Relaxed crystal structures

Mn2Sc2Se5 (I4/mmm), relaxed in r2SCAN+rVV10:
{"group": "I4/mmm", "cell": {"a": 3.752, "c": 29.037}, "sites": [["Mn", "4e", 0, 0, 0.0822], ["Sc", "4e", 0, 0, 0.3056], ["Se", "2a", 0, 0, 0], ["Se", "4e", 0, 0, 0.2063], ["Se", "4e", 0, 0, 0.3943]]}

Mn2Sc2Se5 (C2/m), relaxed in r2SCAN+rVV10:
{"group": "C2/m", "cell": {"a": 6.638, "b": 11.594, "c": 15.681, "beta": 98.25}, "sites": [["Sc", "4g", 0, 0.3344, 0], ["Sc", "8j", 0.7991, 0.336, 0.4001], ["Mn", "4i", 0.3995, 0, 0.2007], ["Mn", "8j", 0.3986, 0.3279, 0.1995], ["Se", "4i", 0.6906, 0, 0.1042], ["Se", "8j", 0.7014, 0.3302, 0.0993], ["Se", "4i", 0.1058, 0, 0.2966], ["Se", "8j", 0.0966, 0.3284, 0.2999], ["Se", "2d", 0.5, 0, 0.5], ["Se", "4h", 0.5, 0.326, 0.5]]}

Mn2Sc2Se5 (C2/m), relaxed in r2SCAN+rVV10:
{"group": "C2/m", "cell": {"a": 6.621, "b": 19.134, "c": 6.599, "beta": 108.75}, "sites": [["Sc", "2b", 0, 0.5, 0], ["Sc", "2c", 0, 0, 0.5], ["Sc", "4h", 0, 0.3987, 0.5], ["Mn", "4g", 0, 0.2953, 0], ["Mn", "4h", 0, 0.2056, 0.5], ["Se", "4i", 0.2547, 0, 0.2544], ["Se", "8j", 0.2489, 0.0991, 0.7507], ["Se", "8j", 0.2551, 0.2011, 0.2493]]}

MnSe (Fm-3m), relaxed in r2SCAN+rVV10:
{"group": "Fm-3m", "cell": {"a": 5.396}, "sites": [["Mn", "4a", 0, 0, 0], ["Se", "4b", 0.5, 0.5, 0.5]]}

Mn2Sc2Se5 (P-1), relaxed in r2SCAN+rVV10:
{"group": "P-1", "cell": {"a": 6.637, "b": 6.617, "c": 15.843, "alpha": 86.06, "beta": 97.96, "gamma": 119.86}, "sites": [["Sc", "2i", 0.3334, 0.6665, 0.0017], ["Sc", "2i", 0.1368, 0.0017, 0.4008], ["Sc", "2i", 0.7966, 0.3316, 0.4025], ["Mn", "2i", 0.0614, -0.0006, 0.1872], ["Mn", "2i", 0.4049, 0.6685, 0.2144], ["Mn", "2i", 0.734, 0.3337, 0.2004], ["Se", "2i", 0.3765, -0.0017, 0.1023], ["Se", "2i", 0.0366, 0.3448, 0.1019], ["Se", "2i", 0.6885, 0.6578, 0.1021], ["Se", "2i", 0.7799, 0.0102, 0.2988], ["Se", "2i", 0.0884, 0.6683, 0.2986], ["Se", "2i", 0.4309, 0.3225, 0.2991], ["Se", "1f", 0.5, 0, 0.5], ["Se", "2i", 0.1567, 0.3284, 0.4999]]}

Mn2Sc2Se5 (P2/c), relaxed in r2SCAN+rVV10:
{"group": "P2/c", "cell": {"a": 6.618, "b": 38.248, "c": 6.611, "beta": 109.21}, "sites": [["Sc", "2f", 0.5, 0.9749, 0.25], ["Sc", "2f", 0.5, 0.0757, 0.25], ["Sc", "2e", 0, 0.9254, 0.25], ["Sc", "2f", 0.5, 0.8751, 0.25], ["Sc", "2e", 0, 0.8242, 0.25], ["Sc", "2e", 0, 0.2247, 0.25], ["Sc", "2f", 0.5, 0.7745, 0.25], ["Sc", "2e", 0, 0.7231, 0.25], ["Mn", "2e", 0, 0.3268, 0.25], ["Mn", "2f", 0.5, 0.6732, 0.25], ["Mn", "2f", 0.5, 0.3747, 0.25], ["Mn", "2e", 0, 0.6265, 0.25], ["Mn", "2e", 0, 0.426, 0.25], ["Mn", "2f", 0.5, 0.5741, 0.25], ["Mn", "2f", 0.5, 0.4745, 0.25], ["Mn", "2e", 0, 0.5254, 0.25], ["Se", "4g", 0.2549, 0.0258, 0.0024], ["Se", "4g", 0.2525, 0.0752, 0.5024], ["Se", "4g", 0.2477, 0.1245, -0.0052], ["Se", "4g", 0.2516, 0.1761, 0.5037], ["Se", "4g", 0.2455, 0.2255, 0.9979], ["Se", "4g", 0.2494, 0.2752, 0.4981], ["Se", "4g", 0.2489, 0.326, 0.9991], ["Se", "4g", 0.2524, 0.3754, 0.4979], ["Se", "4g", 0.2493, 0.4252, -0.0005], ["Se", "4g", 0.2501, 0.4752, 0.5001]]}

Mn2Sc2Se5 (Cm), relaxed in r2SCAN+rVV10:
{"group": "Cm", "cell": {"a": 13.408, "b": 7.746, "c": 31.741, "beta": 90.08}, "sites": [["Sc", "2a", 0.5, 0, 0], ["Sc", "4b", 0.2539, 0.2547, 0.0062], ["Sc", "2a", 0.6632, 0, 0.1057], ["Sc", "2a", 0.8317, 0, 0.2069], ["Sc", "4b", 0.5818, 0.2504, 0.2073], ["Sc", "2a", -0.0014, 0, 0.3087], ["Sc", "2a", 0.1656, 0, 0.4105], ["Sc", "4b", 0.9159, 0.2497, 0.4105], ["Sc", "2a", 0.3331, 0, 0.5122], ["Sc", "2a", 0.502, 0, 0.6137], ["Sc", "4b", 0.2484, 0.2522, 0.6131], ["Sc", "2a", 0.0012, 0, 0.9105], ["Mn", "2a", 0.004, 0, 0.0806], ["Mn", "2a", 0.3315, 0, 0.1297], ["Mn", "2a", 0.3322, 0, 0.2844], ["Mn", "2a", 0.6654, 0, 0.3331], ["Mn", "2a", 0.6662, 0, 0.4868], ["Mn", "2a", -0.0011, 0, 0.5369], ["Mn", "2a", 0, 0, 0.708], ["Mn", "2a", 0.5074, 0, 0.7179], ["Mn", "4b", 0.2494, 0.2631, 0.7154], ["Mn", "2a", 0.0064, 0, 0.8075], ["Mn", "2a", 0.5058, 0, 0.8186], ["Mn", "4b", 0.2518, 0.2376, 0.8101], ["Mn", "4b", 0.2557, 0.2395, 0.9041], ["Se", "2a", 0.3373, 0, 0.0507], ["Se", "2a", 0.8259, 0, 0.057], ["Se", "4b", 0.0868, 0.265, 0.0527], ["Se", "2a", -0.0014, 0, 0.1602], ["Se", "2a", 0.5054, 0, 0.1583], ["Se", "4b", 0.244, 0.261, 0.158], ["Se", "2a", 0.6654, 0, 0.2543], ["Se", "2a", 0.1573, 0, 0.2573], ["Se", "4b", 0.4191, 0.2624, 0.2571], ["Se", "2a", 0.3323, 0, 0.3638], ["Se", "2a", 0.8399, 0, 0.3613], ["Se", "4b", 0.5784, 0.2616, 0.3613], ["Se", "2a", -0.0008, 0, 0.4579], ["Se", "2a", 0.4912, 0, 0.4604], ["Se", "4b", 0.7534, 0.2625, 0.4605], ["Se", "2a", 0.6662, 0, 0.5664], ["Se", "2a", 0.1742, 0, 0.5645], ["Se", "4b", 0.9123, 0.2626, 0.5648], ["Se", "2a", 0.3337, 0, 0.6632], ["Se", "2a", 0.8313, 0, 0.6632], ["Se", "4b", 0.0854, 0.2559, 0.664], ["Se", "2a", 0.6683, 0, 0.7655], ["Se", "2a", 0.168, 0, 0.757], ["Se", "4b", 0.9188, 0.2487, 0.7601], ["Se", "2a", 0.336, 0, 0.8564], ["Se", "2a", 0.8376, 0, 0.8578], ["Se", "4b", 0.0873, 0.2411, 0.8585], ["Se", "2a", 0.6713, 0, 0.9552], ["Se", "2a", 0.1701, 0, 0.9563], ["Se", "4b", 0.9129, 0.2486, 0.9556]]}

Mn2Sc2Se5 (C2/c), relaxed in r2SCAN+rVV10:
{"group": "C2/c", "cell": {"a": 13.128, "b": 6.636, "c": 9.816, "beta": 112.41}, "sites": [["Sc", "8f", 0.1908, 0.0006, 0.9035], ["Mn", "8f", 0.4021, 0.0183, 0.7976], ["Se", "8f", 0.103, 0.3422, 0.9486], ["Se", "8f", 0.2988, 0.6786, 0.8461], ["Se", "4e", 0, 0.1658, 0.25]]}

Mn2Sc2Se5 (Cm), relaxed in r2SCAN+rVV10:
{"group": "Cm", "cell": {"a": 6.584, "b": 11.555, "c": 31.163, "beta": 89.94}, "sites": [["Sc", "4b", 0, 0.3354, 0], ["Sc", "4b", 0.3334, 0.337, 0.0997], ["Sc", "4b", 0.6679, 0.3368, 0.1998], ["Sc", "4b", 0.0019, 0.3368, 0.2999], ["Sc", "4b", 0.3364, 0.3372, 0.4001], ["Sc", "4b", 0.6698, 0.3353, 0.5001], ["Mn", "2a", 0.0043, 0, 0.5994], ["Mn", "4b", 0.0008, 0.3318, 0.5998], ["Mn", "2a", 0.0009, 0, 0.6998], ["Mn", "4b", 0.0021, 0.3337, 0.6996], ["Mn", "2a", 0.001, 0, 0.7997], ["Mn", "4b", 0.001, 0.3334, 0.7989], ["Mn", "2a", -0.0013, 0, 0.9038], ["Mn", "4b", 0.0009, 0.3329, 0.8966], ["Se", "2a", 0.666, 0, 0.0498], ["Se", "4b", 0.6673, 0.3263, 0.0496], ["Se", "2a", 0.0007, 0, 0.1498], ["Se", "4b", 0.0008, 0.325, 0.1497], ["Se", "2a", 0.3348, 0, 0.2499], ["Se", "4b", 0.3349, 0.3252, 0.2499], ["Se", "2a", 0.6687, 0, 0.3501], ["Se", "4b", 0.6691, 0.3249, 0.3501], ["Se", "2a", 0.0057, 0, 0.4498], ["Se", "4b", 0.0024, 0.3258, 0.4502], ["Se", "2a", 0.332, 0, 0.5505], ["Se", "4b", 0.3386, 0.3291, 0.5508], ["Se", "2a", 0.6686, 0, 0.6489], ["Se", "4b", 0.6682, 0.3337, 0.6505], ["Se", "2a", 0.3359, 0, 0.7495], ["Se", "4b", 0.3346, 0.3334, 0.7495], ["Se", "2a", 0.671, 0, 0.8492], ["Se", "4b", 0.6655, 0.3354, 0.8489], ["Se", "2a", 0.3414, 0, 0.9485], ["Se", "4b", 0.3308, 0.3284, 0.9483]]}

Mn2Sc2Se5 (R3m), relaxed in r2SCAN+rVV10:
{"group": "R3m", "cell": {"a": 7.776, "c": 95.523}, "sites": [["Sc", "9b", 0.5023, 0.4977, 0], ["Sc", "9b", 0.4997, 0.5003, 0.7339], ["Sc", "9b", 0.4999, 0.5001, 0.4679], ["Sc", "9b", 0.4992, 0.5008, 0.2018], ["Sc", "3a", 0, 0, 0.367], ["Sc", "3a", 0, 0, 0.1009], ["Sc", "3a", 0, 0, 0.8349], ["Sc", "3a", 0, 0, 0.5687], ["Mn", "3a", 0, 0, 0.0251], ["Mn", "3a", 0, 0, 0.7088], ["Mn", "3a", 0, 0, 0.7594], ["Mn", "3a", 0, 0, 0.4424], ["Mn", "3a", 0, 0, 0.4932], ["Mn", "3a", 0, 0, 0.1764], ["Mn", "3a", 0, 0, 0.2277], ["Mn", "3a", 0, 0, 0.9097], ["Mn", "3a", 0, 0, 0.604], ["Mn", "9b", 0.5045, 0.4955, 0.6004], ["Mn", "3a", 0, 0, 0.6354], ["Mn", "9b", 0.4951, 0.5049, 0.6334], ["Se", "3a", 0, 0, 0.6823], ["Se", "9b", 0.509, 0.491, 0.683], ["Se", "9b", 0.4919, 0.5081, 0.0508], ["Se", "3a", 0, 0, 0.0515], ["Se", "3a", 0, 0, 0.4161], ["Se", "9b", 0.508, 0.492, 0.4169], ["Se", "9b", 0.492, 0.508, 0.7847], ["Se", "3a", 0, 0, 0.7856], ["Se", "3a", 0, 0, 0.15], ["Se", "9b", 0.5081, 0.4919, 0.1509], ["Se", "9b", 0.4921, 0.5079, 0.5187], ["Se", "3a", 0, 0, 0.5195], ["Se", "3a", 0, 0, 0.8837], ["Se", "9b", 0.5084, 0.4916, 0.885], ["Se", "9b", 0.4947, 0.5053, 0.2531], ["Se", "3a", 0, 0, 0.2532], ["Se", "3a", 0, 0, 0.9508], ["Se", "9b", 0.4986, 0.5014, 0.9521], ["Se", "3a", 0, 0, 0.3171], ["Se", "9b", 0.5004, 0.4996, 0.3173]]}

Mn2Sc2Se5 (C2/m), relaxed in r2SCAN+rVV10:
{"group": "C2/m", "cell": {"a": 14.203, "b": 3.816, "c": 29.184, "beta": 93.05}, "sites": [["Mn", "2a", 0, 0, 0], ["Mn", "2c", 0, 0, 0.5], ["Mn", "4i", 0.2014, 0, 0.0514], ["Mn", "4i", 0.2018, 0, 0.2994], ["Mn", "4i", 0.3997, 0, 0.0992], ["Sc", "4i", 0.0109, 0, 0.7512], ["Sc", "4i", 0.2125, 0, 0.5503], ["Sc", "4i", 0.3833, 0, 0.8505], ["Sc", "4i", 0.4143, 0, 0.3495], ["Se", "4i", 0.0225, 0, 0.8439], ["Se", "4i", 0.0401, 0, 0.34], ["Se", "4i", 0.1617, 0, 0.4592], ["Se", "4i", 0.1652, 0, 0.9594], ["Se", "4i", 0.2255, 0, 0.643], ["Se", "4i", 0.2416, 0, 0.1402], ["Se", "4i", 0.3633, 0, 0.2584], ["Se", "4i", 0.3712, 0, 0.7583], ["Se", "4i", 0.4273, 0, 0.4423], ["Se", "4i", 0.4335, 0, 0.9427]]}

MnSc2Se4 (C2/m), relaxed in r2SCAN+rVV10:
{"group": "I2/m", "cell": {"a": 6.658, "b": 3.821, "c": 12.494, "beta": 90.6}, "sites": [["Mn", "2a", 0, 0, 0], ["Sc", "4i", 0.9875, 0, 0.2631], ["Se", "4i", 0.3434, 0, 0.3691], ["Se", "4i", 0.3239, 0, 0.8792]]}
